Relaxed structures: Au3Mo on amorphous Al2O3

The learned potential PET-MAD made the oxide and the electrode by melting and quenching. DFT then relaxed the atoms toward forces of 0.1 eV/Å.

A periodic stack of oxide and electrode (Al58Au55Mo18O87), relaxed in r2SCAN:
218
Lattice="10.5 0 0 0 10.5 0 0 0 28.4772" pbc="T T T"
O 8.773 2.131 0.177
O 0.673 6.47 0.355
O 6.293 6.454 0.442
O 4.248 9.956 0.427
Al 1.436 2.765 0.531
O 8.914 5.548 0.488
O 8.708 8.08 0.457
Al 8.304 9.888 0.558
O 3.215 2.297 0.75
Al 4.538 1.079 0.815
O 0.011 3.721 1.117
Al 4.968 5.537 1.145
O 1.66 9.22 1.091
Al 7.307 7.516 1.367
O 0.795 1.234 1.475
O 3.36 6.152 1.471
O 6.825 9.14 1.575
Al 10.306 5.388 1.716
O 8.455 0.386 2.039
Al 9.069 2.082 1.952
O 5.712 1.164 2.11
O 7.706 3.196 2.478
O 5.656 4.76 2.508
Al 1.84 9.246 2.829
O 0.989 5.968 2.926
Al 6.792 10.342 2.851
O 7.269 6.78 2.962
Al 7.524 4.909 3.097
Al 2.679 6.259 3.082
Al 0.837 1.038 3.269
Al 6.336 2.357 3.266
O 9.265 5.271 3.284
O 10.072 2.276 3.424
O 2.534 0.258 3.456
O 0.246 9.784 3.522
O 2.601 7.914 3.726
O 3.203 4.899 4.034
O 5.92 9.195 4.096
O 7.1 1.041 4.207
O 4.96 2.875 4.216
Al 5.022 4.679 4.192
Al 10.475 5.893 4.423
Al 6.489 7.523 4.356
O 6.878 4.472 4.703
O 5.123 6.44 4.718
O 1.244 1.687 5.09
Al 10.399 2.817 5.08
O 0.301 7.462 5.209
Al 10.424 9.235 5.182
Al 2.475 0.483 5.253
O 0.669 4.45 5.288
Al 2.277 7.948 5.57
Al 2.441 4.637 5.67
Al 5.186 9.771 5.659
O 4.134 0.718 5.772
O 7.488 7.651 5.797
Al 7.705 1.038 5.884
Al 4.784 2.391 5.927
O 8.882 2.489 5.883
O 1.589 9.56 5.853
O 9.037 10.021 5.913
O 4.057 8.478 6.114
Al 7.61 3.745 6.177
O 2.721 6.333 6.197
O 3.637 3.613 6.342
Al 4.471 6.762 6.388
O 6.468 2.398 6.463
O 6.615 10.187 6.582
O 8.365 5.1 6.898
Al 7.927 9.048 6.966
Al 7.388 6.478 7.225
O 5.697 6.138 7.357
O 7.942 7.836 8.232
Au 4.16 3.598 9.037
Au 1.306 4.291 9.03
Au 9.907 2.254 9.083
Au 10.266 9.974 9.055
Au 7.751 0.552 9.214
Au 2.185 1.473 9.303
Au 2.414 9.123 9.364
Au 6.862 3.137 9.5
Au 9.031 4.918 9.453
Au 3.09 6.42 9.485
Au 4.934 0.877 9.588
Au 0.343 7.105 9.686
Au 5.887 5.758 9.936
Au 5.029 8.47 10.123
Mo 8.047 7.544 10.362
Au 2.894 4.109 11.333
Au 0.381 1.511 11.59
Au 7.05 9.907 11.56
Au 0.347 9.239 11.678
Au 0.084 4.331 11.8
Au 3.176 10.228 11.764
Mo 8.032 5.616 11.945
Au 8.119 2.676 12.012
Au 5.634 4.193 12.272
Au 3.877 6.464 12.383
Mo 6.452 7.333 12.397
Au 5.389 1.448 12.463
Au 1.058 6.802 12.659
Mo 8.825 7.805 12.887
Mo 2.626 2.082 13.11
Au 9.082 0.128 13.438
Mo 1.318 0.211 13.978
Au 2.298 4.665 14.016
Au 3.025 8.441 14.009
Au 10.194 2.742 14.144
Au 9.668 5.59 14.345
Au 6.544 9.904 14.308
Mo 3.816 0.484 14.539
Mo 7.239 2.054 14.591
Au 6.971 4.796 14.655
Au 4.624 3.256 14.819
Au 6.995 7.391 15.199
Au 0.588 8.01 15.197
Au 4.383 6.219 15.289
Mo 2.106 2.147 15.535
Au 8.884 9.171 16.127
Mo 9.049 1.422 16.239
Mo 0.823 4.374 16.304
Au 4.753 8.889 16.27
Mo 8.885 3.98 16.485
Mo 6.472 2.813 16.814
Au 0.956 10.464 16.777
Mo 6.732 0.485 16.878
Au 2.216 6.724 17.117
Au 3.425 4.119 17.243
Mo 9.969 6.291 17.219
Au 3.987 1.056 17.27
Au 7.168 5.842 17.557
Mo 0.353 2.709 18.029
Au 4.711 6.713 18.24
Au 3.111 9.109 18.597
Au 8.748 0.253 18.809
Au 8.387 8.061 18.778
Au 8.32 3.017 18.994
Au 5.472 4.106 19.008
Au 0.626 8.133 19.019
Au 5.888 9.125 18.974
Mo 1.053 5.026 19.176
Au 5.95 1.387 19.341
Au 2.741 2.44 19.375
Mo 9.386 5.46 19.534
Au 1.011 0.261 19.617
Au 0.28 2.659 20.773
O 1.935 5.596 21.095
O 4.814 4.668 21.182
O 9.54 6.777 21.276
O 7.93 4.554 21.376
O 6.233 1.602 21.64
Al 6.37 5.169 21.753
O 6.6 6.928 21.82
Al 3.382 5.147 21.983
Al 0.533 6.225 21.979
O 7.869 9.293 21.987
Al 8.283 7.643 22.159
Al 6.745 0.022 22.273
Al 9.179 3.743 22.287
O 3.904 6.738 22.82
Al 5.373 7.816 22.773
O 5.152 9.598 22.825
Al 6.347 2.576 23.112
O 10.421 4.834 23.073
O 1.178 7.316 23.227
O 2.767 4.168 23.441
O 8.21 2.929 23.532
O 6.041 4.447 23.456
O 6.991 0.784 23.855
O 8.889 7.3 23.867
O 4.768 2.019 24.016
Al 4.519 0.179 24.083
Al 2.704 6.859 24.202
Al 1.15 4.493 24.283
O 6.196 7.379 24.281
O 2.777 0.575 24.452
Al 2.989 2.537 24.484
Al 5.712 5.689 24.673
Al 0.011 7.309 24.735
Al 8.132 1.707 24.777
O 1.247 2.864 24.925
O 3.142 8.402 25.072
O 1.343 6.008 25.2
O 0.356 9.091 25.227
O 4.106 6.031 25.342
Al 7.785 7.381 25.303
Al 2.017 9.751 25.415
O 9.565 1.077 25.572
O 5.144 0.098 25.758
O 7.892 9.15 25.812
Al 5.234 1.86 26.012
O 6.972 2.212 26.011
O 6.932 5.812 25.991
O 3.756 2.852 26.101
Al 9.504 9.852 26.149
Al 0.149 2.404 26.229
O 9.438 7.096 26.303
Al 4.173 7.513 26.287
O 9.801 3.824 26.643
Al 6.37 9.661 26.655
O 5.61 8.158 26.893
O 2.042 9.944 27.167
O 1.033 1.77 27.574
Al 6.485 5.284 27.584
O 3.065 7.384 27.666
Al 7.167 2.051 27.838
Al 3.77 3.332 27.817
O 7.17 0.186 27.854
O 5.295 2.015 27.895
O 9.818 10.042 27.89
O 7.286 3.851 28.001
O 4.796 4.764 28.032
Al 9.655 6.905 28.029
O 2.233 4.259 28.129
Al 9.082 3.873 28.22
Al 2.293 5.982 28.441
Al 2.952 9.024 28.379
Al 0.88 0.156 28.459

A periodic stack of oxide and electrode (Al58Au55Mo18O87), relaxed in r2SCAN:
218
Lattice="10.5 0 0 0 10.5 0 0 0 28.2534" pbc="T T T"
O 9.631 0.705 0.051
O 6.844 2.205 0.307
O 2.101 1.549 0.355
O 6.538 7.287 0.562
O 1.922 9.594 0.625
Al 1.893 7.713 0.766
Al 7.967 0.939 0.856
Al 0.029 9.712 0.946
O 4.828 3.368 1.142
O 3.807 7.783 1.072
Al 6.641 3.888 1.172
O 10.486 2.908 1.256
Al 1.125 4.379 1.302
O 1.974 6.087 1.534
O 0.287 8.046 1.696
Al 2.155 0.547 1.762
O 10.086 5.142 1.979
O 6.362 5.317 2.326
Al 6.903 6.972 2.308
O 8.354 0.37 2.419
O 0.571 0.205 2.453
O 7.685 3.34 2.484
Al 9.413 3.571 2.494
Al 3.863 3.035 2.587
O 2.364 3.955 2.629
Al 10.206 6.73 2.704
Al 4.173 7.942 2.795
O 3.422 1.268 2.859
O 8.489 7.101 3.103
O 5.89 8.198 3.123
Al 2.378 5.639 3.183
Al 9.689 0.726 3.451
O 3.83 6.446 3.742
O 3.351 9.193 3.746
O 9.787 2.477 3.842
O 4.938 3.521 3.925
Al 6.765 4.261 3.899
O 0.952 6.313 3.954
Al 3.894 0.353 4.312
O 8.716 4.853 4.507
O 5.664 0.163 4.668
Al 6.135 8.941 4.778
O 6.499 5.881 4.862
Al 8.193 6.567 4.887
O 9.555 10.384 4.986
O 2.446 2.889 5.216
O 7.231 2.935 5.15
Al 9.011 3.287 5.244
Al 4.846 6.293 5.305
O 7.615 8.329 5.402
Al 4.04 3.454 5.508
Al 3.12 8.699 5.594
O 9.707 7.183 5.717
O 4.813 8.055 5.662
Al 6.384 1.504 5.772
Al 0.795 6.38 5.761
Al 9.236 8.87 5.935
O 3.139 10.455 5.901
O 2.016 7.558 6.134
O 4.234 5.001 6.243
O 4.749 2.011 6.297
O 0.685 4.768 6.335
O 10.01 2.367 6.418
Al 1.21 3.128 6.438
Al 9.294 0.762 6.647
O 7.576 0.805 6.757
Al 3.463 1.096 7.292
O 9.823 9.747 7.33
O 2.069 2.15 7.681
Au 5.256 4.677 8.52
Au 5.571 7.401 8.871
Au 2.694 7.319 9.023
Au 9.933 3.942 9.135
Au 10.412 6.788 9.143
Au 7.392 2.644 9.226
Au 6.043 10.129 9.164
Au 7.775 5.656 9.329
Au 0.343 9.603 9.322
Au 4.707 2.063 9.439
Au 3.185 10.119 9.373
Au 8.188 8.395 9.576
Mo 1.871 2.302 9.748
Au 1.772 4.949 10.05
Au 9.704 1.59 10.424
Mo 4.222 5.68 10.922
Mo 5.789 3.978 11.142
Au 4.575 8.391 11.279
Mo 1.735 8.455 11.44
Mo 1.542 0.545 11.524
Mo 3.413 3.299 11.608
Au 8.62 4.27 11.793
Au 4.465 0.652 11.904
Au 9.644 6.901 11.902
Au 7.077 9.485 11.929
Au 6.87 6.511 11.961
Mo 9.825 9.754 12.03
Au 7.49 1.679 12.067
Au 0.708 3.166 12.402
Au 2.061 6.067 12.735
Mo 3.055 9.318 13.394
Au 4.865 5.37 13.586
Au 5.338 2.501 13.693
Mo 10.31 0.706 13.836
Mo 0.569 8.267 13.847
Mo 2.499 1.189 13.864
Au 5.582 8.105 13.954
Au 9.024 3.109 14.237
Mo 8.552 8.594 14.182
Au 2.661 3.897 14.304
Au 10.228 5.691 14.327
Au 7.383 0.601 14.656
Au 7.353 6.018 14.818
Au 4.778 10.261 15.453
Au 3.312 7.589 15.633
Mo 1.752 9.959 15.562
Mo 9.637 9.734 15.934
Au 6.702 3.348 15.959
Au 1.202 2.139 16.15
Au 4.052 2.29 16.247
Au 4.46 5.136 16.318
Au 1.551 4.912 16.534
Au 0.726 7.508 16.5
Au 9.229 4.671 16.667
Mo 5.988 7.737 16.709
Au 8.942 1.828 16.769
Mo 8.461 7.491 16.939
Au 7.375 10.134 17.521
Mo 6.796 5.646 17.782
Au 5.775 1.837 18.455
Au 4.835 9.59 18.477
Au 0.197 0.768 18.582
Au 2.922 1.164 18.609
Au 2.159 9.008 18.578
Au 4.219 6.81 18.747
Au 3.198 3.959 18.761
Au 0.484 3.562 18.907
Au 9.942 8.6 18.925
Mo 7.081 7.684 19.035
Au 8.185 3.274 19.076
Au 1.521 6.296 19.092
Au 9.276 5.898 19.281
Au 5.724 4.354 19.756
Al 3 0.317 21.148
O 7.388 8.227 21.155
O 7.247 0.674 21.344
O 4.332 1.582 21.26
O 1.863 9.537 21.401
O 9.664 0.422 21.652
O 9.722 3.21 21.719
O 1.96 1.749 21.817
Al 8.615 1.86 21.792
O 4.507 4.147 21.761
Al 8.291 9.668 21.823
O 4.492 9.748 21.89
Al 5.606 0.659 21.996
Al 3.417 2.833 22.135
Al 0.424 9.842 22.235
Al 7.1 6.907 22.278
Al 0.779 2.936 22.402
O 5.271 6.932 22.392
O 9.721 8.566 22.525
O 2.04 4.154 22.715
O 7.047 5.097 22.678
Al 5.252 5.216 22.809
Al 4.375 8.367 22.928
O 8.07 2.315 23.497
O 5.792 1.182 23.644
O 7.898 9.889 23.581
Al 7.975 4.067 23.822
O 7.691 7.272 23.885
O 3.672 2.677 23.987
O 2.953 8.327 24.023
O 0.772 10.224 23.994
O 0.457 2.524 24.16
Al 2.958 4.261 24.207
Al 8.975 8.5 24.175
O 4.506 5.166 24.443
O 5.319 8.717 24.424
Al 7.431 0.868 24.48
O 9.36 4.713 24.725
Al 1.457 8.809 24.802
Al 0.171 1.027 25.027
Al 4.804 1.735 25.034
O 10.477 7.899 25.104
Al 6.644 7.886 25.183
Al 0.272 3.866 25.272
O 7.04 4.177 25.387
O 1.825 4.76 25.464
Al 3.904 9.183 25.457
O 3.746 0.456 25.646
O 9.032 0.62 25.558
O 8.022 8.686 25.92
O 6.328 0.88 25.951
Al 5.412 4.833 26.001
O 6.264 6.54 26.306
O 2.287 9.193 26.312
O 4.821 3.127 26.439
O 1.122 1.231 26.47
Al 8.513 4.409 26.465
O 9.904 3.307 26.751
Al 10.321 7.396 26.799
O 4.982 8.756 26.919
O 9.076 6.162 27.014
Al 8.752 10.015 26.963
Al 2.346 5.369 27.102
Al 2.588 0.377 27.18
O 4.085 5.806 27.201
Al 5.798 10.317 27.259
O 1.409 6.878 27.427
Al 7.466 6.436 27.615
O 9.932 8.859 27.679
Al 0.49 2.241 27.917
O 1.661 4.039 27.948
O 7.306 4.7 27.948
Al 4.875 7.29 27.937
Al 5.116 2.311 27.998
O 4.476 0.676 28.071
O 7.327 10.111 28.089

A periodic stack of oxide and electrode (Al58Au55Mo18O87), relaxed in r2SCAN:
218
Lattice="10.5 0 0 0 10.5 0 0 0 28.6203" pbc="T T T"
O 8.879 8.868 0.109
O 1.083 1.268 0.32
O 6.578 0.591 0.356
O 6.264 7.928 0.443
O 8.748 2.47 0.527
Al 6.952 6.345 0.509
Al 7.174 9.4 0.605
Al 9.936 7.587 0.707
Al 10.274 2.004 1.213
Al 2.607 1.862 1.278
O 5.463 5.48 1.305
Al 3.904 6.487 1.253
O 8.516 6.692 1.499
Al 2.424 9.174 1.49
Al 7.574 1.426 1.735
O 0.924 8.098 1.702
O 3.578 3.222 1.952
O 2.73 0.299 2.233
O 6.471 2.683 2.228
O 3.686 8.073 2.206
Al 5.247 3.87 2.267
O 2.612 5.656 2.277
O 7.449 10.063 2.321
O 1.073 2.624 2.408
O 9.354 1.325 2.605
Al 1.506 6.866 2.935
Al 8.728 6.423 3.176
O 10.473 6.095 3.28
Al 2.798 4.037 3.367
Al 0.124 1.772 3.722
O 4.548 4.606 3.785
O 8.36 4.85 3.901
Al 7.329 9.36 3.905
Al 2.783 0.657 3.972
Al 4.053 8.197 4.027
O 8.522 7.92 4.105
O 5.917 8.309 4.158
O 3.116 2.347 4.349
O 2.171 7.759 4.293
O 1.067 0.466 4.5
Al 10.305 4.8 4.496
O 3.811 9.902 4.613
O 1.636 4.704 4.686
O 10.24 3.028 4.846
O 7.393 0.102 5.243
Al 4.797 5.239 5.389
O 4.309 6.958 5.411
O 5.863 2.844 5.485
Al 7.871 4.737 5.623
Al 4.177 2.551 5.785
Al 9.088 7.573 5.798
O 6.445 5.75 5.878
O 9.403 5.794 5.885
Al 5.974 7.596 5.858
Al 1.714 7.775 6.021
O 0.033 8.526 5.969
Al 7.11 1.798 6.064
Al 0.681 10.206 6.115
O 8.296 3.168 6.415
O 3.687 4.205 6.373
Al 3.882 10.039 6.444
Al 1.962 4.717 6.484
O 7.611 8.168 6.542
Al 10.028 2.644 6.598
O 2.23 9.387 6.631
O 3.806 1.202 6.748
O 5.339 9.093 6.747
O 10.229 0.944 6.817
O 1.82 6.361 6.953
Al 6.978 9.83 6.989
O 0.789 3.649 7.332
O 6.93 0.968 7.57
Au 3.507 3.722 9.093
Au 5.829 5.113 9.328
Au 0.308 0.769 9.43
Au 8.064 6.718 9.378
Au 6.029 2.415 9.45
Au 8.43 3.92 9.471
Au 2.954 6.434 9.468
Au 10.257 8.692 9.451
Au 2.517 9.208 9.535
Au 4.968 10.369 9.5
Mo 0.725 3.414 9.572
Au 0.207 6.047 9.587
Au 5.389 7.734 9.636
Au 7.641 9.432 9.614
Au 2.82 1.511 10.466
Au 8.376 1.353 10.783
Mo 2.132 4.33 11.447
Mo 4.673 3.729 11.703
Mo 10.054 4.194 11.694
Au 1.563 7.656 11.663
Au 5.608 0.973 11.896
Mo 0.374 1.983 11.949
Au 9.376 7.151 11.949
Au 6.753 6.322 12.015
Mo 4.056 6.03 12.069
Au 10.051 9.892 12.145
Au 7.336 3.547 12.222
Au 5.249 8.657 12.324
Au 2.682 10.065 12.415
Mo 3.354 2.113 13.192
Au 7.719 0.625 13.596
Au 1.02 5.77 13.635
Au 7.704 8.403 13.95
Mo 1.35 3.148 14.017
Au 9.173 2.917 14.069
Au 3.161 7.826 14.072
Mo 3.6 4.78 14.245
Au 8.67 5.753 14.23
Mo 5.669 2.617 14.316
Mo 5.961 5.032 14.338
Mo 0.129 8.254 14.379
Au 4.876 10.331 14.41
Au 1.027 0.439 14.527
Mo 3.332 1.913 15.864
Mo 1.392 7.232 16.15
Au 8.426 0.356 16.268
Au 4.296 6.622 16.287
Au 0.078 2.257 16.421
Au 7.717 3.096 16.392
Mo 9.093 8.114 16.372
Au 6.307 8.801 16.373
Au 3.286 9.499 16.462
Mo 5.584 1.242 16.617
Mo 4.847 3.715 16.603
Au 2.043 4.338 16.598
Au 9.891 5.212 16.595
Au 7.067 5.978 16.62
Mo 0.472 9.466 16.748
Au 3.78 0.638 18.761
Au 1.032 1.13 18.844
Au 10.334 6.999 18.802
Au 4.722 8.161 18.837
Au 2.568 6.173 18.913
Au 9.124 9.807 18.908
Au 8.801 2.085 19.021
Au 6.04 2.721 19.01
Au 0.493 4.041 19.044
Au 5.354 5.432 18.953
Au 7.52 7.503 19.012
Au 1.939 8.899 18.999
Au 6.451 10.39 18.985
Au 3.238 3.399 19.086
Au 8.242 4.785 19.091
Al 8.995 10.199 21.441
O 0.175 9.295 21.575
O 3.401 7.124 21.693
O 9.996 1.138 21.84
Al 8.675 2.392 21.806
O 7.639 0.84 21.885
O 4.229 4.232 21.904
O 2.913 10.271 21.855
O 5.101 1.671 21.985
O 1.829 2.086 22.035
O 7.344 3.606 21.986
O 7.117 6.314 22.012
Al 1.07 0.282 22.139
O 5.581 9.149 22.064
Al 3.78 8.721 22.243
Al 3.412 1.436 22.371
Al 5.649 3.386 22.368
O 9.71 3.719 22.442
Al 6.124 0.31 22.536
Al 3.375 5.598 22.543
O 8.395 8.818 22.495
Al 6.844 7.906 22.558
Al 10.014 8.043 22.601
Al 8.301 5.14 22.707
O 9.764 6.313 22.666
Al 0.899 3.389 22.83
O 1.689 5.018 23.007
Al 0.541 6.068 23.899
O 0.717 7.836 23.919
O 1.186 10.457 23.9
O 3.529 8.522 23.994
O 3.442 1.56 24.148
O 5.712 3.317 24.154
O 4.083 5.83 24.19
O 5.938 0.399 24.273
O 6.379 7.848 24.3
O 0.9 2.809 24.513
O 8.04 5.312 24.476
Al 1.899 8.907 24.743
Al 1.877 1.22 24.929
Al 4.686 7.394 24.935
Al 4.977 1.887 25.013
Al 5.038 4.641 25.16
Al 7.288 6.627 25.289
O 0.345 5.473 25.557
Al 5.932 9.932 25.813
O 4.183 3.361 26.024
O 5.747 6.042 25.973
O 2.414 10.119 26.029
Al 0.62 3.673 26.058
O 2.197 7.551 26.121
O 8.674 7.305 26.244
O 4.776 8.616 26.303
O 5.144 0.885 26.496
O 1.653 1.95 26.6
O 7.415 9.709 26.619
Al 9.43 5.743 26.835
O 10.42 9.915 26.826
O 9.574 3.854 26.916
Al 8.947 9.028 26.908
Al 3.226 8.603 27.139
Al 3.001 2.999 27.203
O 1.938 4.425 27.231
Al 1.779 6.243 27.282
Al 1.343 0.206 27.434
O 6.502 3.032 27.613
Al 8.094 3.558 27.888
Al 5.555 1.66 28.003
O 7.929 5.366 27.989
O 0.128 6.532 28.046
O 3.15 6.907 28.325
O 2.486 9.572 28.431
O 3.749 1.992 28.451

A periodic stack of oxide and electrode (Al58Au55Mo18O87), relaxed in r2SCAN:
218
Lattice="10.5 0 0 0 10.5 0 0 0 27.9323" pbc="T T T"
O 7.507 3.009 0.046
O 8.548 5.593 0.119
O 7.77 0.284 0.2
Al 4.477 5.036 0.407
O 4.833 3.227 0.702
O 5.537 6.367 0.732
Al 7.311 6.847 0.657
O 2.782 5.372 0.963
O 4.161 0.54 1.115
O 3.455 8.309 1.066
Al 1.867 7.312 1.19
Al 2.564 9.976 1.249
Al 0.37 2.024 1.254
O 0.31 6.21 1.309
Al 6.471 3.071 1.496
O 1.197 3.533 1.46
O 6.695 8.381 1.586
Al 8.085 0.575 1.875
O 1.725 1.017 1.921
Al 4.999 7.86 1.915
O 1.252 8.913 2.03
O 6.558 1.425 2.321
O 9.452 1.721 2.277
O 8.041 6.552 2.354
Al 1.73 4.949 2.474
O 6.444 4.313 2.646
O 8.803 9.731 2.629
Al 5.033 0.561 2.653
Al 9.707 6.076 2.704
Al 7.922 8.288 2.927
O 2.175 6.689 2.966
O 4.975 9.375 3.119
Al 2.399 2.164 3.159
O 2.888 3.874 3.408
O 4.868 6.771 3.417
O 0.223 4.943 3.638
O 3.936 1.429 3.728
Al 0.574 8.688 3.665
Al 9.995 1.054 3.823
Al 6.176 5.539 3.827
O 9.684 7.528 3.808
O 0.995 1.988 4.248
Al 3.162 7.013 4.411
O 7.205 8.23 4.593
O 0.126 10.104 4.579
O 8.522 0.88 4.795
Al 5.571 8.97 4.766
Al 3.575 4.199 5.048
O 7.557 5.639 5.058
O 1.632 8.152 5.097
O 5.21 4.787 5.165
O 5.718 0.132 5.375
Al 0.724 5.015 5.351
O 2.485 5.574 5.383
Al 8.582 7.13 5.389
O 4.085 8.232 5.466
Al 4.324 1.383 5.556
Al 7.139 1.369 5.814
O 3.12 2.756 5.919
Al 1.529 1.855 5.982
O 5.758 2.465 5.953
Al 9.439 10.338 6.03
O 2.786 0.375 6.065
Al 6.658 4.138 6.144
O 10.197 6.243 6.08
O 8.106 2.979 6.248
O 9.408 8.57 6.347
Al 2.777 9.132 6.308
O 0.601 3.567 6.357
Al 0.476 7.753 6.563
O 10.474 1.187 6.758
O 7.921 0.261 7.099
Al 9.647 2.799 7.065
O 1.716 8.454 7.589
Au 6.01 7.575 8.173
Au 7.499 5.39 8.257
Au 4.368 9.771 8.567
Mo 7.014 10.036 8.556
Au 3.656 6.061 8.667
Au 5.317 3.939 8.775
Au 1.54 4.293 8.96
Au 10.022 6.24 8.97
Au 9.088 3.485 9.382
Au 5.584 1.437 9.694
Mo 1.704 7.816 9.73
Au 8.261 8.135 9.897
Au 8.44 0.997 10.389
Au 4.507 7.904 10.644
Au 2.7 10.497 10.603
Au 0.633 2.042 10.689
Au 3.36 2.982 10.652
Au 0.025 9.778 10.751
Mo 2.501 5.898 11.224
Au 8.026 5.691 11.292
Au 6.501 9.659 11.32
Au 7.005 3.131 11.433
Mo 0.283 4.803 11.36
Au 5.221 5.215 11.389
Mo 10.364 7.202 11.528
Mo 2.205 8.223 12.201
Au 4.663 1.011 12.318
Au 10.055 0.736 13.119
Au 1.861 3.278 13.135
Au 8.387 8.887 13.233
Au 9.576 3.397 13.312
Au 7.257 1.141 13.353
Au 4.569 3.423 13.492
Au 6.525 6.801 13.464
Au 4.738 9.009 13.471
Au 2.386 0.198 13.637
Au 3.864 6.156 13.618
Mo 9.202 6.232 13.792
Mo 1.11 5.85 13.861
Au 7.11 4.139 14.147
Mo 0.432 8.742 14.096
Mo 0.605 2.113 15.357
Au 2.701 7.863 15.372
Au 6.78 9.869 15.514
Au 3.241 2.062 15.594
Mo 9.563 10.123 15.707
Au 5.844 2.086 15.843
Au 8.484 2.192 15.817
Mo 1.678 4.297 15.867
Mo 9.708 4.74 15.909
Mo 8.306 7.591 15.914
Au 5.361 7.382 15.99
Au 4.487 4.735 16.066
Mo 0.195 7.232 16.197
Au 4.176 10.024 16.249
Mo 1.367 10.254 16.241
Mo 7.313 5.416 16.531
Au 7.535 0.554 17.994
Au 10.347 1.14 18.141
Mo 9.137 6.029 18.116
Au 9.738 8.873 18.246
Au 2.633 1.36 18.43
Au 0.51 3.794 18.408
Au 1.532 6.415 18.417
Au 6.812 7.519 18.441
Au 8.252 3.293 18.46
Au 3.211 4.118 18.605
Au 2.288 9.097 18.563
Au 5.294 2.076 18.683
Au 5.874 4.766 18.772
Au 4.156 7.003 18.773
Au 5.064 9.782 18.925
Au 7.679 9.491 20.107
O 9.119 5.934 20.2
Al 8.607 4.324 20.763
O 10.221 0.489 20.888
O 2.612 0.138 21.414
O 7.51 1.744 21.504
Al 9.717 7.02 21.527
O 0.724 8.155 21.481
Al 0.947 9.935 21.459
O 9.837 3.279 21.584
Al 9.202 1.564 21.738
O 7.181 4.386 21.817
O 8.487 8.33 21.793
O 4.648 2.82 21.892
O 0.677 5.781 21.933
Al 3.23 1.67 21.982
Al 6.391 2.822 22.243
O 5.921 7.185 22.226
O 2.245 3.151 22.303
Al 0.737 4.073 22.363
Al 1.792 7.048 22.574
O 3.139 5.75 22.779
O 3.231 8.18 22.781
Al 3.803 4.118 22.893
O 8.851 6.02 22.895
Al 7.101 8.392 22.884
Al 6.987 5.832 22.966
Al 4.455 6.899 23.238
O 1.092 10.123 23.264
Al 2.866 9.799 23.382
O 6.617 9.918 23.423
O 9.156 1.018 23.492
O 5.452 5.002 23.527
O 3.717 0.862 23.566
O 6.319 2.128 23.965
Al 7.462 0.744 24.063
O 0.289 4.33 24.059
Al 10.032 5.97 24.222
O 0.839 7.246 24.262
O 7.197 7.271 24.302
Al 0.058 0.431 24.379
Al 4.669 1.875 24.645
O 3.943 3.464 24.587
O 4.631 6.792 25.063
O 2.835 9.196 25.136
O 0.769 1.84 25.231
Al 4.792 4.966 25.334
Al 0.03 3.451 25.539
Al 1.259 8.366 25.672
O 7.781 0.45 25.791
O 9.332 5.767 25.796
Al 6.259 7.253 25.792
O 0.306 9.909 25.81
O 8.836 3.115 25.939
O 6.417 5.261 26.169
O 4.527 1.097 26.258
O 5.49 9.079 26.419
Al 3.91 9.837 26.368
Al 1.166 0.879 26.723
Al 7.991 4.556 26.702
O 3.732 4.698 26.783
O 0.682 4.468 26.876
Al 7.135 9.634 26.932
O 7.495 7.865 27.049
Al 8.408 1.686 27.057
O 1.063 7.384 27.186
O 2.363 2.308 27.398
Al 10.266 6.017 27.387
O 2.405 10.218 27.402
O 10.228 1.468 27.656
Al 2.159 4.076 27.691
Al 4.008 1.836 27.821
